Relaxed structures: P4/mbm YB4(001) on Im-3m W(100)

1 cell of YB4(001) on 5 of W(100), with [010] along [02-1]; the film is strained by −0.5% and −0.5% in the plane and +0.4% along its normal. The learned potential PET-MAD placed the film on the substrate, for up to three pairs of terminations. DFT then relaxed up to 6 Å on each side of the interface, with the rest of the substrate held and the rest of the film rigid, and the same atoms of each slab alone.

The interface (48 B, 40 W and 12 Y atoms), relaxed in r2SCAN+rVV10:
100
Lattice="3.1589 6.3177 0 -6.3177 3.1589 0 0 0 35.84" pbc="T T F"
W -1.573 1.579 6.558
W -4.732 4.738 6.558
W -1.573 4.738 6.558
W 1.586 4.738 6.558
W -1.573 7.897 6.558
W -6.315 3.159 7.953
W -3.156 3.159 7.953
W 0.002 3.159 7.953
W -3.156 6.318 7.953
W 0.002 6.318 7.953
W -1.579 1.58 9.604
W -4.738 4.738 9.604
W -1.579 4.738 9.604
W 1.58 4.738 9.604
W -1.579 7.897 9.604
W 0 0 11.147
W -3.159 3.159 11.147
W 0 3.159 11.147
W -3.159 6.318 11.147
W 0 6.318 11.147
W -1.573 1.578 12.736
W -4.735 4.74 12.727
W -1.581 4.737 12.746
W 1.582 4.734 12.739
W -1.57 7.896 12.731
W -3.148 3.164 14.328
W -0.01 3.16 14.333
W -3.156 6.32 14.312
W 0.007 6.303 14.326
W 3.149 6.31 14.307
W -4.735 4.742 15.818
W -1.543 7.903 15.836
W -1.607 1.562 15.889
W 1.598 4.725 15.915
W -1.565 4.773 15.936
W -0.04 0.027 17.477
W -0.098 3.056 17.538
W -3.148 6.312 17.491
W -3.216 3.232 17.644
W 0.056 6.285 17.559
B -1.602 7.93 18.018
B -4.761 4.757 18.099
B -2.922 8.063 19.317
B -0.603 1.456 19.382
B -1.474 3.006 19.428
B 0.988 2.406 19.505
B -3.668 4.947 19.545
B 2.052 6.104 19.468
B -0.974 8.357 19.539
B 0.061 3.932 19.579
B -0.901 6.536 19.616
B -2.699 6.317 19.665
B 0.437 5.55 19.777
B -3.099 3.338 19.907
B -0.257 2.599 20.627
B -1.915 7.431 20.636
Y -2.428 1.261 21.499
Y -5.168 3.669 21.543
Y 1.874 4.117 21.536
Y -1.655 4.806 21.534
B -0.274 2.628 22.29
B -1.863 7.431 22.293
B -0.583 1.428 23.511
B 0.962 2.345 23.498
B -1.499 2.972 23.5
B -3.155 3.425 23.539
B 0.045 3.892 23.494
B -3.702 5.067 23.515
B 0.48 5.55 23.517
B 2.13 6.1 23.503
B -2.646 6.421 23.499
B -0.862 6.614 23.498
B -2.842 8.203 23.505
B -1.056 8.402 23.505
B -0.268 2.668 24.701
B -1.849 7.406 24.701
Y -2.427 1.238 25.517
Y -5.165 3.668 25.517
Y 1.889 4.092 25.517
Y -1.697 4.824 25.519
B -0.269 2.668 26.31
B -1.849 7.404 26.31
B -0.575 1.444 27.517
B 0.953 2.363 27.518
B -1.493 2.972 27.519
B -3.15 3.404 27.509
B 0.034 3.89 27.521
B -3.71 5.088 27.509
B 0.468 5.545 27.51
B 2.152 6.107 27.508
B -2.645 6.427 27.519
B -0.872 6.609 27.518
B -2.826 8.199 27.519
B -1.054 8.381 27.52
B -0.271 2.666 28.833
B -1.85 7.405 28.835
Y -2.432 1.259 29.317
Y -5.182 3.667 29.318
Y 1.893 4.08 29.316
Y -1.686 4.831 29.316

The strained slab of P4/mbm YB4(001) alone (48 B and 12 Y atoms), relaxed in r2SCAN+rVV10:
60
Lattice="3.1589 6.3177 0 -6.3177 3.1589 0 0 0 24" pbc="T T F"
B 0.198 2.691 6.635
B -1.382 7.429 6.634
B -0.16 1.398 7.574
B -3.721 2.172 7.573
B -1.094 3.048 7.575
B 0.556 3.983 7.573
B -4.827 5.491 7.574
B -2.201 6.367 7.573
B -0.319 6.61 7.574
B -2.443 8.248 7.574
B -2.694 3.469 7.791
B -3.228 5.071 7.789
B 0.977 5.583 7.789
B 2.579 6.116 7.791
B 0.198 2.691 8.683
B -1.381 7.428 8.683
Y -1.96 1.269 9.569
Y -4.698 3.691 9.569
Y -1.224 4.849 9.569
Y -3.961 7.272 9.569
B 0.199 2.691 10.353
B -1.381 7.429 10.353
B -0.118 1.46 11.556
B -3.744 2.104 11.555
B -1.033 3.007 11.556
B -2.687 3.448 11.585
B 0.515 3.923 11.556
B -3.235 5.093 11.585
B -4.888 5.533 11.556
B 0.956 5.576 11.585
B 2.6 6.124 11.585
B -2.176 6.437 11.556
B -0.389 6.634 11.556
B -2.373 8.225 11.555
B 0.2 2.692 12.754
B -1.381 7.43 12.753
Y -1.959 1.262 13.569
Y -4.697 3.692 13.57
Y -1.229 4.848 13.572
Y -3.961 7.275 13.57
B 0.199 2.692 14.363
B -1.381 7.429 14.362
B -0.107 1.469 15.569
B -3.745 2.087 15.572
B -1.025 2.996 15.572
B -2.682 3.428 15.562
B 0.502 3.914 15.573
B -3.242 5.112 15.561
B -4.897 5.546 15.57
B 0.936 5.569 15.562
B 2.62 6.131 15.56
B -2.177 6.451 15.571
B -0.404 6.634 15.57
B -2.358 8.224 15.571
B 0.197 2.69 16.886
B -1.382 7.429 16.887
Y -1.964 1.284 17.369
Y -4.714 3.691 17.37
Y -1.218 4.855 17.368
Y -3.956 7.263 17.368
